Relaxed point defects in Cu3Ga3Te4Se2 (C2)

Each is one defect in a periodic cell, named by the atoms that it adds and removes. Nearby atoms may have rearranged, and its site needn't be the most stable one. Unless it was free, the lattice is the bulk crystal's, which may come from another functional.

Cr in place of one Cu atom (CrCu23Ga24Se16Te32, atomic moments summing to 3.9 μB), relaxed in r2SCAN+rVV10:
96
Lattice="0 -11.7493 0 1.902 -5.8747 -11.565 17.691 2.9373 0.0205" pbc="T T T"
Cu 12.257 -11.667 -11.215
Cu 12.26 -5.788 -11.213
Te 4.633 -13.179 -11.09
Te 4.678 -7.362 -11.04
Ga 15.057 -14.737 -10.773
Ga 15.059 -8.875 -10.77
Te 7.701 -4.44 -10.677
Te 7.628 -10.222 -10.609
Ga 18.026 -11.791 -10.328
Ga 18.013 -5.923 -10.331
Te 10.526 -13.222 -10.19
Te 10.547 -7.364 -10.195
Cu 2.88 -11.759 -9.904
Cu 2.869 -5.944 -9.948
Se 13.439 -10.321 -9.612
Se 13.436 -4.435 -9.617
Cr 6.037 -14.605 -9.268
Cu 5.967 -8.759 -9.344
Te 16.301 -13.246 -9.022
Te 16.293 -7.376 -9.021
Ga 8.809 -11.781 -8.844
Ga 8.779 -5.991 -8.846
Se 19.107 -10.326 -8.654
Se 19.092 -4.466 -8.655
Ga 11.8 -8.889 -8.482
Ga 11.781 -3.02 -8.487
Te 4.23 -10.301 -8.311
Te 4.159 -4.517 -8.277
Cu 14.572 -11.697 -7.987
Cu 14.577 -5.807 -7.997
Se 7.099 -7.386 -7.722
Se 7.187 -13.127 -7.598
Cu 17.623 -8.838 -7.417
Cu 17.628 -2.957 -7.414
Te 10.018 -4.416 -7.151
Te 10.045 -10.255 -7.126
Ga 2.498 -14.723 -6.993
Ga 2.504 -8.854 -7.001
Te 12.914 -13.174 -6.726
Te 12.928 -7.286 -6.725
Ga 5.474 -11.738 -6.52
Ga 5.476 -5.96 -6.541
Te 15.858 -10.294 -6.298
Te 15.86 -4.413 -6.302
Cu 8.296 -8.713 -6.115
Cu 8.318 -2.867 -6.089
Se 18.637 -7.378 -5.766
Se 18.627 -1.491 -5.754
Cu 11.312 -11.662 -5.426
Cu 11.308 -5.783 -5.432
Te 3.737 -13.222 -5.256
Te 3.719 -7.374 -5.232
Ga 14.113 -8.863 -4.991
Ga 14.108 -2.991 -4.988
Te 6.679 -10.191 -4.785
Te 6.673 -4.364 -4.834
Ga 17.075 -5.918 -4.555
Ga 17.07 -0.038 -4.536
Te 9.581 -7.34 -4.404
Te 9.593 -1.472 -4.389
Cu 1.962 -11.782 -4.132
Cu 1.951 -5.904 -4.133
Se 12.493 -10.31 -3.832
Se 12.485 -4.436 -3.831
Cu 5.019 -2.891 -3.579
Cu 5.008 -8.75 -3.523
Te 15.353 -7.369 -3.242
Te 15.345 -1.494 -3.237
Ga 7.818 -11.828 -3.065
Ga 7.812 -5.952 -3.067
Se 18.151 -4.452 -2.886
Se 18.16 1.428 -2.871
Ga 10.836 -8.894 -2.708
Ga 10.836 -3.021 -2.69
Te 3.284 -10.321 -2.522
Te 3.283 -4.427 -2.542
Cu 13.624 -5.816 -2.214
Cu 13.619 0.059 -2.206
Se 6.164 -1.524 -1.967
Se 6.15 -7.358 -1.932
Cu 16.674 -8.841 -1.638
Cu 16.676 -2.965 -1.641
Te 9.081 -10.282 -1.363
Te 9.068 -4.411 -1.36
Ga 1.548 -8.858 -1.24
Ga 1.558 -2.981 -1.227
Te 11.97 -7.295 -0.949
Te 11.971 -1.423 -0.937
Ga 4.53 -5.906 -0.788
Ga 4.533 -0.097 -0.81
Te 14.91 -4.42 -0.518
Te 14.904 1.459 -0.516
Cu 7.36 -8.706 -0.362
Cu 7.344 -2.847 -0.346
Se 17.681 -7.37 0.012
Se 17.677 -1.49 0.011

Cr in place of one Cu atom (CrCu23Ga24Se16Te32, charge +2, atomic moments summing to 2.4 μB), loosely relaxed in r2SCAN+rVV10:
96
Lattice="0 -11.7493 0 1.902 -5.8747 -11.565 17.691 2.9373 0.0205" pbc="T T T"
Cu 12.266 -11.665 -11.218
Cu 12.267 -5.783 -11.216
Te 4.677 -13.202 -11.092
Te 4.671 -7.368 -11.045
Ga 15.067 -14.746 -10.767
Ga 15.058 -8.865 -10.772
Te 7.659 -16.19 -10.681
Te 7.639 -10.195 -10.603
Ga 18.008 -11.793 -10.329
Ga 18.024 -5.936 -10.326
Te 10.54 -13.229 -10.197
Te 10.544 -7.352 -10.207
Cu 2.867 -5.949 -9.954
Cu 2.904 -11.789 -9.904
Se 13.431 -10.311 -9.614
Se 13.439 -4.441 -9.61
Cr 6.038 -14.602 -9.25
Cu 5.959 -8.756 -9.346
Te 16.292 -13.247 -9.012
Te 16.291 -7.376 -9.015
Ga 8.845 -11.757 -8.867
Ga 8.801 -5.989 -8.823
Se 19.101 -10.323 -8.658
Se 19.094 -4.458 -8.655
Ga 11.804 -8.873 -8.476
Ga 11.796 -3.017 -8.479
Te 4.232 -10.304 -8.312
Te 4.161 -4.522 -8.278
Cu 14.564 -11.688 -7.993
Cu 14.58 -5.807 -7.987
Se 7.109 -7.394 -7.732
Se 7.17 -13.094 -7.621
Cu 17.615 -8.844 -7.416
Cu 17.623 -2.962 -7.415
Te 10.05 -10.254 -7.122
Te 10.016 -4.401 -7.142
Ga 2.489 -14.704 -6.994
Ga 2.5 -8.851 -7.005
Te 12.919 -13.168 -6.717
Te 12.932 -7.281 -6.716
Ga 5.453 -11.714 -6.49
Ga 5.511 -5.969 -6.534
Te 15.851 -10.297 -6.294
Te 15.866 -4.416 -6.293
Cu 8.298 -8.719 -6.12
Cu 8.291 -2.854 -6.118
Se 18.635 -7.381 -5.77
Se 18.638 -1.499 -5.763
Cu 11.31 -11.665 -5.419
Cu 11.307 -5.783 -5.434
Te 3.732 -13.227 -5.244
Te 3.717 -7.356 -5.247
Ga 14.107 -8.866 -4.977
Ga 14.115 -2.991 -4.983
Te 6.682 -10.178 -4.781
Te 6.675 -4.358 -4.829
Ga 17.078 -5.924 -4.545
Ga 17.076 -0.038 -4.542
Te 9.585 -7.347 -4.413
Te 9.573 -1.467 -4.407
Cu 1.943 -11.791 -4.138
Cu 1.945 -5.91 -4.134
Se 12.475 -10.312 -3.82
Se 12.48 -4.436 -3.835
Cu 5.01 -2.902 -3.572
Cu 5.003 -8.731 -3.539
Te 15.348 -7.37 -3.231
Te 15.351 -1.494 -3.231
Ga 7.814 -11.826 -3.065
Ga 7.837 -5.949 -3.07
Se 18.158 -4.449 -2.87
Se 18.161 1.42 -2.866
Ga 10.83 -8.883 -2.689
Ga 10.836 -3.014 -2.701
Te 3.277 -10.31 -2.555
Te 3.286 -4.451 -2.534
Cu 13.616 -5.813 -2.22
Cu 13.621 0.062 -2.214
Se 6.155 -1.523 -1.969
Se 6.165 -7.365 -1.941
Cu 16.669 -8.852 -1.642
Cu 16.667 -2.971 -1.64
Te 9.072 -4.406 -1.356
Te 9.06 -10.287 -1.349
Ga 1.533 -8.888 -1.246
Ga 1.556 -2.998 -1.229
Te 11.978 -7.294 -0.939
Te 11.971 -1.413 -0.945
Ga 4.589 -5.889 -0.789
Ga 4.503 -0.108 -0.848
Te 14.899 -4.421 -0.522
Te 14.913 1.444 -0.514
Cu 7.35 -2.838 -0.356
Cu 7.337 -8.715 -0.34
Se 17.667 -7.379 0.016
Se 0.001 -4.461 -0.003
